Relaxed structures: P63/mmc NbSe2(0001) on Pmn21 Cu2CdSiS4(110)

6 cells of NbSe2(0001) on 1 of Cu2CdSiS4(110), with [1-100] along [001]; the film is strained by +3.6% and −4.5% in the plane and +0.7% along its normal. The learned potential PET-MAD placed the film on the substrate, for up to three pairs of terminations. DFT then relaxed up to 6 Å on each side of the interface, with the rest of the substrate held and the rest of the film rigid, and the same atoms of each slab alone.

The interface (10 Cd, 20 Cu, 12 Nb, 40 S, 24 Se and 10 Si atoms), relaxed in r2SCAN+rVV10:
116
Lattice="6.2235 0 0 0 9.9296 0 0 0 50.4" pbc="T T F"
S 3.618 6.314 7.328
S 0.896 8.89 7.822
Cd 5.972 6.706 7.961
Cu 3 8.234 8.288
S 3.854 3.045 8.439
Si 3.15 4.959 8.921
S 0.994 4.838 9.039
Cu 5.929 3.002 9.128
S 4.173 9.624 9.554
Si 0.084 9.465 9.701
S 0.939 1.444 10.092
Cu 3.241 1.719 10.162
S 3.93 5.658 10.826
Cu 6.219 5.879 10.836
Cd 3.143 8.039 11.3
S 0.591 8.066 11.265
Cd 0.011 2.332 12.291
S 3.712 2.282 12.316
Cu 3.109 4.461 12.618
S 0.84 4.693 12.672
Cu 6.221 8.81 13.345
S 3.952 8.902 13.566
Si 3.154 0.931 13.881
S 1.022 0.811 14.022
S 4.133 5.447 14.411
Si 0.042 5.327 14.552
S 0.84 7.286 14.867
Cu 3.109 7.378 15.087
S 3.952 1.565 15.76
Cu 6.221 1.798 15.814
S 0.595 3.991 16.131
Cd 3.13 3.945 16.185
Cd 0.018 8.098 17.144
S 3.707 8.053 17.198
Cu 3.109 0.317 17.515
S 0.84 0.549 17.569
Cu 6.221 4.666 18.242
S 3.952 4.758 18.462
Si 3.154 6.716 18.777
S 1.022 6.597 18.919
S 4.133 1.303 19.307
Si 0.042 1.183 19.449
S 0.84 3.142 19.763
Cu 3.109 3.233 19.984
S 3.952 7.35 20.657
Cu 6.221 7.583 20.711
S 0.595 9.776 21.028
Cd 3.13 9.73 21.082
Cd 0.018 3.954 22.04
S 3.707 3.908 22.095
Cu 3.109 6.102 22.412
S 0.84 6.334 22.465
Cu 6.221 0.522 23.139
S 3.952 0.613 23.359
Si 3.154 2.572 23.674
S 1.022 2.452 23.815
S 4.133 7.088 24.204
Si 0.042 6.968 24.345
S 0.84 8.927 24.66
Cu 3.109 9.019 24.88
S 3.952 3.206 25.554
Cu 6.221 3.439 25.607
S 0.604 5.619 25.909
Cd 3.129 5.576 25.957
S 3.727 9.716 26.968
Cd 0.05 9.753 26.957
S 0.841 2.21 27.332
Cu 3.12 1.996 27.364
Cu 0.092 6.156 28.087
S 4.033 6.383 28.184
Si 3.223 8.346 28.55
S 1.087 8.141 28.655
Si 0.089 2.866 29.249
S 4.133 2.885 29.208
Cu 2.905 4.743 29.181
S 0.784 4.785 29.756
Cu 6.121 9.434 29.985
S 4.019 8.878 30.427
S 0.612 1.46 30.738
Cd 3.132 1.274 30.878
Se 6.084 3.13 33.51
Se 3.01 4.768 33.518
Se 6.105 6.413 33.46
Se 6.076 9.683 33.529
Se 3.017 1.445 33.587
Se 2.983 8.041 33.57
Nb 5.13 1.461 35.203
Nb 1.852 3.175 35.179
Nb 5.076 4.822 35.208
Nb 1.849 6.381 35.205
Nb 5.054 7.979 35.221
Nb 1.851 9.664 35.206
Se 2.986 1.449 36.768
Se 3.009 4.754 36.845
Se 6.106 3.114 36.884
Se 6.116 6.404 36.937
Se 2.986 8.052 36.855
Se 6.083 9.703 36.88
Se 1.035 1.442 39.898
Se 4.147 3.097 39.898
Se 1.035 4.752 39.898
Se 4.147 6.407 39.898
Se 1.035 8.062 39.898
Se 4.147 9.717 39.898
Nb 5.222 1.443 41.55
Nb 2.11 3.098 41.55
Nb 5.222 4.753 41.55
Nb 2.11 6.408 41.55
Nb 5.222 8.063 41.55
Nb 2.11 9.718 41.55
Se 1.037 1.443 43.223
Se 4.148 3.098 43.223
Se 1.037 4.753 43.223
Se 4.148 6.407 43.223
Se 1.037 8.062 43.223
Se 4.148 9.717 43.223

The slab of Pmn21 Cu2CdSiS4(110) alone (10 Cd, 20 Cu, 40 S and 10 Si atoms), relaxed in r2SCAN+rVV10:
80
Lattice="6.2235 0 0 0 9.9296 0 0 0 38.4" pbc="T T F"
S 3.618 6.314 7.417
S 0.896 8.89 7.91
Cd 5.972 6.706 8.049
Cu 3 8.234 8.376
S 3.854 3.045 8.527
Si 3.15 4.959 9.01
S 0.994 4.838 9.128
Cu 5.929 3.002 9.217
S 4.173 9.624 9.642
Si 0.084 9.465 9.79
S 0.939 1.444 10.181
Cu 3.241 1.719 10.251
S 3.93 5.658 10.915
Cu 6.219 5.879 10.925
Cd 3.143 8.039 11.389
S 0.591 8.066 11.354
Cd 0.011 2.332 12.38
S 3.712 2.282 12.405
Cu 3.109 4.461 12.707
S 0.84 4.693 12.761
Cu 6.221 8.81 13.434
S 3.952 8.902 13.655
Si 3.154 0.931 13.969
S 1.022 0.811 14.111
S 4.133 5.447 14.499
Si 0.042 5.327 14.641
S 0.84 7.286 14.955
Cu 3.109 7.378 15.176
S 3.952 1.565 15.849
Cu 6.221 1.798 15.903
S 0.595 3.991 16.22
Cd 3.13 3.945 16.274
Cd 0.018 8.098 17.233
S 3.707 8.053 17.287
Cu 3.109 0.317 17.604
S 0.84 0.549 17.657
Cu 6.221 4.666 18.331
S 3.952 4.758 18.551
Si 3.154 6.716 18.866
S 1.022 6.597 19.007
S 4.133 1.303 19.396
Si 0.042 1.183 19.537
S 0.84 3.142 19.852
Cu 3.109 3.233 20.072
S 3.952 7.35 20.746
Cu 6.221 7.583 20.799
S 0.595 9.776 21.116
Cd 3.13 9.73 21.17
Cd 0.018 3.954 22.129
S 3.707 3.908 22.183
Cu 3.109 6.102 22.5
S 0.84 6.334 22.554
Cu 6.221 0.522 23.227
S 3.952 0.613 23.448
Si 3.154 2.572 23.762
S 1.022 2.452 23.904
S 4.133 7.088 24.292
Si 0.042 6.968 24.434
S 0.84 8.927 24.748
Cu 3.109 9.019 24.969
S 3.952 3.206 25.642
Cu 6.221 3.439 25.696
S 0.6 5.624 26.003
Cd 3.115 5.572 26.023
Cd 0.03 9.77 27.013
S 3.706 9.753 27.058
Cu 3.099 2.024 27.467
S 0.822 2.227 27.48
Cu 0.098 6.223 28.15
S 4.034 6.444 28.233
Si 3.199 8.362 28.622
S 1.057 8.214 28.774
Cu 2.846 4.858 29.207
S 4.12 3.03 29.267
Si 0.057 2.929 29.382
S 0.751 4.852 29.837
Cu 6.106 9.582 30.057
Cd 2.862 1.19 30.355
S 4.001 8.937 30.508
S 0.517 1.586 30.991

The strained slab of P63/mmc NbSe2(0001) alone (12 Nb and 24 Se atoms), relaxed in r2SCAN+rVV10:
36
Lattice="6.2235 0 0 0 9.9296 0 0 0 23.04" pbc="T T F"
Se 2.998 1.444 6.681
Se 6.11 3.099 6.677
Se 2.999 4.754 6.68
Se 6.11 6.409 6.677
Se 2.999 8.064 6.679
Se 6.109 9.719 6.678
Nb 5.029 1.446 8.354
Nb 1.914 3.1 8.354
Nb 5.03 4.754 8.354
Nb 1.914 6.41 8.354
Nb 5.032 8.063 8.354
Nb 1.914 9.717 8.354
Se 2.994 1.444 10.01
Se 6.106 3.099 10.013
Se 2.995 4.754 10.01
Se 6.106 6.409 10.013
Se 2.995 8.064 10.011
Se 6.105 9.719 10.012
Se 0.995 1.441 12.996
Se 4.106 3.096 12.996
Se 0.995 4.751 12.996
Se 4.106 6.406 12.996
Se 0.995 8.061 12.996
Se 4.106 9.716 12.996
Nb 5.181 1.442 14.648
Nb 2.069 3.097 14.648
Nb 5.181 4.752 14.648
Nb 2.069 6.407 14.648
Nb 5.181 8.062 14.648
Nb 2.069 9.717 14.648
Se 0.996 1.442 16.321
Se 4.108 3.097 16.321
Se 0.996 4.752 16.321
Se 4.108 6.406 16.321
Se 0.996 8.061 16.321
Se 4.108 9.716 16.321
